Relaxed structures: amorphous Ge28Ga17Se55

A learned potential made each cell by melting and quenching, and DFT then relaxed it at 0 K.

A cell of the glass, with its volume free (Ga16Ge27Se53), relaxed in r2SCAN+rVV10:
96
Lattice="13.6121 0 0 0 13.6121 0 0 0 13.6121" pbc="T T T"
Se 11.651 11.324 0.228
Se 8.076 13.247 0.384
Se 1.102 0.103 0.497
Se 9.922 4.018 0.473
Ge 5.985 7.674 0.49
Se 7.624 9.396 0.506
Se 13.318 7.198 0.665
Ga 12.127 3.096 1.002
Se 3.047 4.67 1.318
Ga 3.366 0.377 1.377
Ga 5.42 4.611 1.502
Se 4.825 11.999 1.468
Ge 1.894 7.68 1.702
Se 11.394 0.9 1.865
Se 1.406 10.302 1.884
Ge 13.247 12.243 2.153
Se 6.772 2.753 2.287
Se 6.28 6.622 2.625
Se 13.455 4.264 2.659
Ge 8.582 4.656 2.664
Ga 2.144 3.387 3.116
Se 10.603 6.751 3.05
Ge 9.285 11.779 3.247
Se 2.892 1.206 3.531
Se 11.44 10.46 3.79
Ge 4.543 11.322 4.023
Ga 11.675 4.944 4.15
Ge 10.99 1.27 4.171
Se 0.264 7.646 4.207
Se 3.911 8.878 4.161
Ga 1.594 9.664 4.191
Se 7.025 10.666 4.371
Se 9.899 3.35 4.596
Ge 11.293 8.273 4.871
Se 9.393 13.436 5.11
Ge 8.74 8.708 5.214
Se 13.116 1.143 5.286
Se 2.818 4.506 5.26
Ge 5.49 0.628 5.595
Ga 1.09 6.145 5.892
Se 1.391 11.242 5.957
Se 6.367 2.881 6.269
Se 7.407 6.976 6.29
Se 12.548 5.179 6.385
Ge 4.57 7.547 6.398
Ge 12.373 11.95 6.403
Se 3.125 0.647 6.756
Ga 6.831 10.948 6.821
Ga 12.847 2.786 6.99
Ge 2.843 2.959 7.253
Se 9.019 10.09 7.41
Se 6.671 13.14 7.592
Se 2.153 7.327 7.672
Ga 1.117 9.502 7.656
Se 4.864 9.737 7.725
Se 12.32 9.617 8.014
Ge 8.956 4.26 8.134
Ge 5.075 3.33 8.174
Ga 8.354 7.935 8.29
Se 12.638 13.286 8.549
Se 11.072 2.893 8.645
Se 0.957 3.144 8.583
Se 10.244 6.509 8.605
Se 5.78 5.472 8.905
Ge 4.197 13.121 8.927
Ge 9.577 1.073 9.611
Se 1.827 10.677 9.606
Ge 13.069 11.291 9.635
Se 5.447 1.596 9.841
Ga 5.269 9.374 10.136
Se 8.428 3.307 10.432
Se 7.264 8.003 10.449
Se 13.407 6.707 10.554
Se 2.016 0.27 10.657
Se 9.343 11.318 10.813
Se 2.854 4.148 10.943
Ge 11.029 6.149 10.92
Ga 4.727 5.584 11.071
Se 3.579 7.813 11.059
Se 5.445 11.432 11.333
Ga 3.59 1.93 11.431
Ge 10.728 3.643 11.618
Se 11.154 0.823 11.662
Ga 8.648 9.372 11.954
Ge 13.266 10.844 12.042
Ga 12.971 8.418 12.257
Ge 1.772 12.193 12.393
Se 13.451 3.289 12.628
Ge 1.019 5.503 12.623
Se 10.515 7.919 12.556
Ge 9.93 12.723 12.645
Se 6.361 5.51 12.902
Ge 3.859 10.901 13.085
Se 4.748 1.609 13.453
Ge 7.551 2.073 13.53
Ge 3.64 8.419 13.452

A cell of the glass, with its volume free (Ga18Ge29Se57), relaxed in r2SCAN+rVV10:
104
Lattice="13.9123 0 0 0 13.9123 0 0 0 13.9123" pbc="T T T"
Se 7.951 6.896 0.121
Se 12.754 11.843 0.194
Se 5.13 12.399 0.23
Se 1.543 5.832 0.279
Ge 9.598 9.057 0.36
Se 1.658 0.51 0.679
Ga 7.413 11.851 0.67
Ga 13.55 7.169 0.926
Se 4.35 8.405 1.153
Se 8.118 0.107 1.741
Ge 11.743 10.226 1.654
Ge 13.605 13.509 1.673
Se 11.966 1.318 1.792
Se 4.981 4.883 1.877
Se 11.994 5.432 1.889
Se 7.822 9.902 2.034
Ga 2.765 5.517 2.377
Se 0.071 8.922 2.551
Ge 10.385 7.267 2.712
Se 1.198 3.648 2.812
Ga 10.336 13.805 2.769
Se 2.557 11.842 3.184
Se 8.099 3.402 3.514
Se 10.83 11.585 3.518
Se 4.377 1.576 3.762
Ga 5.648 3.684 3.775
Ge 13.424 5.142 3.811
Se 6.053 12.001 3.869
Ge 0.447 12.725 3.908
Ge 9.072 5.631 4.194
Se 2.573 7.158 4.155
Se 6.088 8.39 4.457
Ge 7.998 10.569 4.513
Ga 2.228 2.364 4.632
Ga 13.715 7.494 4.634
Se 11.301 8.011 4.893
Se 10.263 0.651 5.128
Se 0.585 0.843 5.291
Se 12.289 3.594 5.333
Ga 2.991 10.952 5.307
Ga 5.295 13.71 5.308
Ge 12.926 11.238 5.484
Ga 8.521 2.229 5.643
Ge 7.226 6.605 5.555
Se 5.652 4.766 5.963
Ga 3.513 5.936 5.971
Se 1.041 9.628 6.138
Ge 10.42 5.049 6.223
Ge 4.772 9.458 6.173
Se 3.336 13.009 6.646
Ge 8.75 13.055 6.568
Se 2.418 3.82 6.66
Se 6.823 0.904 6.805
Ga 0.041 4.149 7.101
Se 13.834 6.572 7.238
Se 10.176 10.573 7.441
Se 9.189 3.518 7.519
Se 8.002 7.222 7.658
Se 3.875 7.677 7.665
Se 13.287 12.519 7.74
Se 6.204 10.574 7.761
Ge 11.489 6.529 7.896
Ga 0.601 10.547 8.366
Se 10.054 0.151 8.487
Ga 4.388 11.982 8.574
Ge 10.829 8.766 8.735
Ge 0.947 0.364 8.796
Se 13.413 2.628 8.903
Ge 6.073 7.939 9.076
Ge 3.563 1.528 9.28
Se 5.535 3.195 9.254
Ge 10.697 11.867 9.586
Se 2.617 10.658 9.686
Se 12.95 9.388 9.886
Se 11.562 5.549 10.059
Se 5.069 13.648 10.098
Ge 5.749 5.504 10.153
Ge 8.513 13.696 10.393
Ge 7.553 2.388 10.513
Se 1.396 6.081 10.5
Se 9.332 8.581 10.544
Ge 8.179 10.926 10.536
Ga 0.658 3.768 10.787
Se 8.008 4.987 10.948
Ga 13.155 7.119 10.933
Se 0.031 13.387 11.059
Se 2.629 2.499 11.497
Ge 10.756 2.811 11.555
Ge 2.411 12.409 11.706
Se 5.576 9.311 11.85
Se 10.339 0.352 12.123
Ga 0.759 1.243 12.542
Se 4.612 5.548 12.454
Ge 2.683 7.32 12.461
Se 6.508 1.757 12.663
Se 13.128 3.158 12.651
Se 9.024 11.229 12.906
Se 12.344 7.981 13.004
Ge 7.383 4.383 13.338
Se 1.888 10.557 13.306
Ge 5.806 7.508 13.393
Ga 8.669 1.299 13.618
Ge 4.207 10.316 13.608
Se 9.728 3.481 13.848

A cell of the glass, with its volume free (Ga16Ge27Se53), relaxed in r2SCAN+rVV10:
96
Lattice="13.5972 0 0 0 13.5972 0 0 0 13.5972" pbc="T T T"
Ge 11.451 8.102 0.213
Ge 2.612 11.87 0.24
Se 8.897 0.922 0.319
Ga 6.87 5.824 0.515
Ge 1.492 7.51 0.772
Ge 5.889 1.68 0.895
Se 9.271 5.444 0.916
Ge 1.279 9.968 1.278
Se 13.225 3.653 1.649
Se 8.337 8.983 1.865
Se 3.598 1.961 1.973
Se 4.628 9.68 2.123
Ge 9.613 2.617 2.197
Ge 3.011 13.282 2.328
Se 0.571 0.076 2.426
Se 10.929 12.056 2.38
Se 5.42 6.026 2.462
Ge 9.444 7.014 2.654
Se 11.733 7.691 2.819
Se 1.697 6.312 2.952
Se 7.234 2.584 3.114
Ga 12.959 5.552 3.073
Se 7.411 12.506 3.262
Ge 9.601 0.242 3.386
Ga 9.158 10.705 3.365
Ge 0.301 2.29 3.457
Ge 6.071 8.297 3.527
Se 0.811 10.244 3.615
Ga 6.755 4.758 4.003
Ge 12.667 12.665 4.416
Ga 1.627 8.168 4.492
Se 8.668 6.132 4.75
Se 12.145 1.523 4.801
Ge 10.249 3.856 4.838
Ge 3.18 12.415 4.82
Se 2.028 2.819 5.005
Se 12.315 5.039 5.313
Se 3.877 8.062 5.297
Se 9.711 9.608 5.371
Se 4.776 0.558 5.479
Ge 7.063 12.965 5.718
Se 9.882 0.048 5.869
Se 5.429 4.32 5.972
Ge 3.968 10.313 6.047
Se 6.375 10.47 6.036
Se 1.323 12.729 6.313
Se 0.339 7.667 6.509
Ga 10.223 11.44 6.687
Ga 1.242 1.44 6.854
Ge 1.099 5.203 7.135
Ge 7.229 3.017 7.34
Se 9.806 3.548 7.282
Ge 5.573 6.502 7.501
Se 10.387 7.572 7.812
Se 12.345 11.018 7.846
Ge 5.262 1.169 7.855
Ga 1.975 8.187 8.241
Se 3.107 10.266 8.264
Se 12.753 1.359 8.374
Se 3.049 2.268 8.372
Ga 6.694 10.725 8.412
Se 3.167 6.133 8.642
Se 8.739 11.98 8.584
Ga 10.641 5.28 8.71
Ge 6.563 4.724 9.163
Ga 11.791 9.043 9.166
Se 5.173 12.514 9.215
Se 13.058 5.083 9.331
Se 6.473 8.672 9.519
Ga 12.736 12.794 9.489
Ga 8.681 7.822 9.633
Se 0.264 8.27 10.081
Se 8.041 1.583 10.259
Ga 13.155 2.832 10.286
Se 8.703 5.489 10.343
Se 1.238 12.229 10.513
Ge 3.625 2.59 10.82
Ga 9.335 11.396 10.828
Ge 6.503 13.48 11.01
Se 10.237 9.171 11.068
Ge 4.936 4.808 11.216
Se 11.189 12.874 11.439
Ge 1.221 9.921 11.732
Ge 9.845 1.336 11.842
Se 11.298 3.158 11.81
Se 1.41 2.37 11.877
Se 4.568 0.698 12.172
Se 7.449 11.699 12.234
Se 4.142 10.791 12.34
Se 6.778 7.703 12.687
Ge 0.704 13.397 12.695
Se 6.382 3.73 12.992
Se 3.269 6.915 13.013
Se 13.256 6.534 13.25
Ga 4.786 8.745 13.529
Se 12.82 10.326 13.565

A cell of the glass, with its volume free (Ga18Ge29Se57), relaxed in r2SCAN+rVV10:
104
Lattice="14.0814 0 0 0 14.0814 0 0 0 14.0814" pbc="T T T"
Se 8.012 5.705 0.158
Ga 5.621 6.029 0.218
Se 11.889 6.258 0.218
Ga 1.146 12.719 0.21
Ge 8.318 2.933 0.3
Ge 5.608 2.385 0.416
Ge 10.662 4.111 0.691
Se 4.356 7.963 0.664
Ge 8.835 11.219 0.804
Ga 10.524 8.18 0.956
Ge 11.832 13.754 1.135
Ge 3.63 1.005 1.192
Se 12.795 3.086 1.311
Se 12.415 9.61 1.309
Ga 2.619 4.145 1.645
Se 4.439 12.879 1.733
Ge 11.068 11.468 1.842
Se 5.005 4.37 1.906
Ga 13.122 5.278 2.167
Ge 6.799 14.07 2.164
Se 1.324 6.104 2.422
Se 0.702 12.393 2.556
Ge 14.021 0.893 2.667
Se 7.41 11.639 2.758
Se 2.447 2.095 2.979
Ge 9.912 5.106 2.95
Se 9.354 7.486 3.025
Se 9.713 0.822 3.49
Ga 2.927 12.188 3.535
Se 2.746 9.72 3.928
Se 7.956 4.462 4.162
Se 10.919 11.259 4.218
Se 6.058 0.947 4.309
Se 12 5.349 4.319
Ga 9.041 12.7 4.319
Ge 11.45 7.901 4.475
Ge 8.084 2.111 4.622
Ga 1.786 6.114 4.851
Se 13.349 0.93 5.002
Se 4.215 6.336 4.996
Se 6.669 9.343 5.106
Ga 4.459 8.731 5.448
Se 3.262 13.381 5.497
Se 0.241 7.647 5.849
Se 1.6 3.978 5.932
Ga 1.434 9.708 6.022
Ga 0.983 13.723 6.012
Se 13.894 11.506 6.207
Se 10.015 7.492 6.558
Ge 6.026 11.282 6.579
Se 8.198 12.658 6.573
Ga 3.79 4.653 6.795
Ge 9.234 10.285 6.765
Se 8.81 2.081 6.89
Se 4.979 2.59 7.012
Se 3.397 9.56 7.552
Ge 9.631 5.246 7.77
Se 12.498 3.731 7.864
Se 1.521 0.959 8.021
Ge 7.013 3.153 8.012
Ge 0.497 5.517 8.017
Ge 11.777 8.005 8.31
Se 11.658 14.046 8.337
Se 7.178 5.472 8.367
Ga 12.76 11.882 8.388
Se 7.245 9.951 8.528
Ga 13.405 1.631 8.654
Se 10.923 10.353 8.793
Se 3.151 5.567 8.913
Ge 4.044 7.776 9.218
Se 5.249 13.091 9.202
Se 10.376 6.546 9.9
Ge 0.133 8.003 9.941
Se 0.506 11.673 9.939
Ga 11.999 4.729 10.049
Se 7.73 1.88 10.057
Ge 6.435 8.214 10.262
Ga 6.795 11.627 10.279
Ge 1.735 14.058 10.424
Se 3.823 2.262 10.587
Se 0.061 5.551 10.728
Ga 5.668 0.719 10.764
Se 13.91 1.636 11.039
Se 8.972 12.308 10.998
Ge 11.602 0.522 11.118
Se 2.586 8.292 11.108
Ge 3.311 10.76 11.23
Se 10.926 3.104 11.517
Ge 7.822 5.877 11.616
Ge 8.497 3.439 11.831
Se 12.748 8.714 11.775
Se 5.265 5.473 11.908
Se 5.727 10.079 11.881
Ga 13.845 10.737 12.101
Ge 4.221 3.372 12.629
Se 6.098 13.889 12.973
Se 13.027 12.818 13.169
Ge 8.341 12.987 13.154
Se 2.142 4.467 13.366
Se 1.895 10.565 13.427
Se 2.034 0.691 13.558
Se 9.958 0.579 13.776
Ge 2.257 7.26 13.77
Se 8.693 9.14 13.792

A cell of the glass, with its volume free (Ga16Ge27Se53), relaxed in r2SCAN+rVV10:
96
Lattice="13.6541 0 0 0 13.6541 0 0 0 13.6541" pbc="T T T"
Se 11.462 10.906 0.251
Se 3.547 7.328 0.356
Se 7.05 11.035 0.542
Ga 12.286 8.603 0.569
Se 10.225 0.648 0.886
Ge 2.099 1.27 0.862
Ge 5.445 6.032 1.02
Se 10.321 7.492 1.256
Ge 1.513 6.443 1.49
Ge 8.127 1.794 1.629
Ge 11.385 2.858 1.606
Se 4.955 3.705 1.731
Se 0.652 8.848 1.885
Se 9.138 3.869 2.23
Se 0.805 3.342 2.284
Se 4.957 13.443 2.266
Se 3.839 9.735 2.511
Ge 5.896 11.137 2.665
Se 6.681 7.057 2.763
Ga 3.053 3.9 3.174
Se 1.465 12.411 3.191
Ge 6.803 1.027 3.666
Ga 4.644 7.709 3.744
Se 2.649 6.247 3.817
Ge 9.883 6.643 4.006
Se 8.502 12.934 3.954
Ga 3.367 0.084 4.094
Ga 13.281 8.706 4.051
Se 11.836 10.653 4.086
Se 12.452 6.51 4.319
Se 12.12 0.717 4.357
Ga 2.805 10.75 4.437
Ga 0.28 2.455 4.466
Ga 13.346 12.393 4.848
Se 2.781 2.223 5.078
Ge 7.474 3.985 5.108
Ge 6.58 10.946 5.245
Se 8.941 8.824 5.289
Se 1.535 9.014 5.594
Se 4.203 12.179 5.813
Se 12.334 3.538 5.883
Se 5.1 8.74 5.881
Se 5.485 4.958 6.069
Ga 10.674 10.226 6.226
Se 9.302 5.27 6.258
Ge 8.034 13.083 6.423
Se 8.942 1.875 6.732
Ge 11.538 1.234 6.856
Ge 12.699 5.863 6.89
Se 1.55 5.459 6.968
Ge 6.301 6.936 7.101
Se 0.49 12.461 7.099
Ge 8.787 7.373 7.427
Se 10.138 12.221 7.354
Ge 0.449 10.14 7.48
Se 12.077 9.04 7.788
Se 3.651 2.849 8.652
Se 7.221 10.331 8.835
Ge 4.641 9.802 8.937
Ge 1.846 4.343 9.011
Ga 8.373 2.189 9.083
Se 4.892 7.242 9.08
Se 1.696 9.343 9.31
Se 6.561 0.461 9.529
Se 0.036 2.627 9.508
Se 11.205 5.487 9.544
Se 7.338 4.257 9.558
Se 10.433 1.587 10.343
Se 2.722 13.302 10.291
Ge 5.125 3.65 10.394
Ge 7.164 11.956 10.528
Se 12.73 11.967 10.579
Se 9.766 8.866 10.676
Ga 1.41 11.246 10.721
Ga 11.773 3.609 10.848
Se 1.939 5.849 10.784
Ge 6.683 7.96 10.852
Ga 1.252 1.411 11.23
Ge 5.427 1.448 11.55
Ge 10.888 6.902 11.466
Se 4.666 9.388 11.542
Ga 11.617 10.028 11.533
Se 9.201 12.13 11.661
Se 13.064 8.047 11.976
Ge 3.847 5.04 12.125
Ga 9.261 0.761 12.31
Ge 5.525 11.499 12.368
Se 2.451 2.876 12.677
Se 6.715 6.041 12.694
Ge 3.779 13.331 12.654
Se 7.438 2.248 12.881
Se 1.804 10.861 13.043
Ga 13.397 12.044 13.029
Se 12.102 4.225 13.16
Se 13.552 0.774 13.252
Ge 9.817 5.586 13.344

A cell of the glass, with its volume free (Ga18Ge29Se57), relaxed in r2SCAN+rVV10:
104
Lattice="14.073 0 0 0 14.073 0 0 0 14.073" pbc="T T T"
Se 4.871 11.643 0.155
Ge 0.457 3.088 0.446
Se 7.719 4.763 0.447
Ge 11.525 7.623 0.45
Se 2.965 8.274 0.572
Ga 5.178 9.252 0.728
Se 11.949 12.102 0.88
Ga 6.965 12.941 0.876
Ge 1.539 0.045 1.436
Se 6.365 1.107 1.362
Se 11.309 5.17 1.386
Se 4.697 4.831 1.669
Ge 3.397 12.482 1.907
Ge 2.658 6.039 1.977
Se 13.066 8.39 2.221
Se 8.294 11.53 2.241
Ga 8.944 5.618 2.304
Se 1.89 10.78 2.724
Se 13.914 2.977 2.784
Se 9.121 7.905 2.963
Se 5.474 8.969 3.179
Ge 8.977 2.022 3.576
Ga 5.851 0.863 3.678
Se 13.132 13.723 3.702
Ge 1.204 1.111 3.769
Ge 0.464 5.479 3.754
Ga 11.356 7.922 3.766
Ge 6.638 11.034 3.774
Ga 5.506 4.555 3.92
Se 4.759 12.703 3.966
Se 8.003 4.311 4.228
Ga 3.33 9.567 4.298
Se 4.295 2.469 4.612
Ge 0.009 11.488 4.586
Se 1.596 7.946 4.865
Se 7.704 0.538 5.148
Se 12.091 6.161 5.342
Se 10.749 2.427 5.491
Se 5.225 6.325 5.527
Se 1.571 4.351 5.639
Se 11.387 9.707 5.631
Ge 12.366 0.639 5.779
Se 7.555 11.098 5.953
Ga 2.965 6.142 6.112
Se 1.319 12.744 6.218
Se 4.262 10.157 6.391
Ge 9.132 9.406 6.579
Se 8.535 7.2 6.829
Se 14.032 1.836 6.858
Ge 12.559 7.902 6.895
Se 11.194 13.142 7.018
Ge 0.876 8.724 7.122
Ge 4.899 2.259 7.237
Ge 2.208 10.841 7.268
Ge 9.891 1.08 7.535
Ge 12.605 3.793 7.599
Ge 7.227 1.11 7.827
Se 3.067 0.864 8.145
Se 8.118 4.203 8.052
Ge 6.491 7.851 8.184
Se 2.46 7.238 8.318
Se 6.54 12.877 8.432
Se 4.201 4.175 8.566
Se 9.623 10.739 8.599
Ge 6.244 5.414 8.999
Se 11.7 7.36 9.006
Se 13.383 10.899 9.015
Se 11.279 2.282 9.232
Ga 4.468 13.377 9.396
Se 2.988 11.27 9.487
Se 0.021 4.072 9.79
Ga 11.537 9.651 9.772
Ga 9.287 3.495 10.012
Se 0.561 0.165 10.238
Ga 1.391 5.972 10.161
Se 8.114 7.846 10.214
Ga 0.862 11.835 10.596
Ge 2.75 1.693 10.675
Ge 8.193 10.282 10.691
Se 7.853 1.895 11.017
Se 4.583 8.704 11.026
Se 11.261 13.455 11.195
Se 6.289 5.097 11.434
Se 0.626 7.949 11.391
Se 10.244 5.209 11.478
Se 4.335 0.085 11.6
Ga 12.648 4.725 11.684
Ge 6.406 7.431 11.837
Se 10.446 9.676 11.965
Se 2.862 5.174 12.102
Ge 13.288 0.335 12.178
Ga 9.453 0.741 12.253
Ga 2.921 7.623 12.325
Se 1.015 11.062 12.845
Ge 12.711 2.57 12.925
Se 8.34 12.762 12.941
Ga 10.682 11.868 12.978
Ge 13.466 6.59 13.103
Ga 9.83 4.29 13.711
Se 7.177 8.371 13.87
Se 2.365 1.727 14.044
Se 10.618 1.955 14.035
Ge 1.313 5.341 14.047
Ge 14.005 12.844 13.964
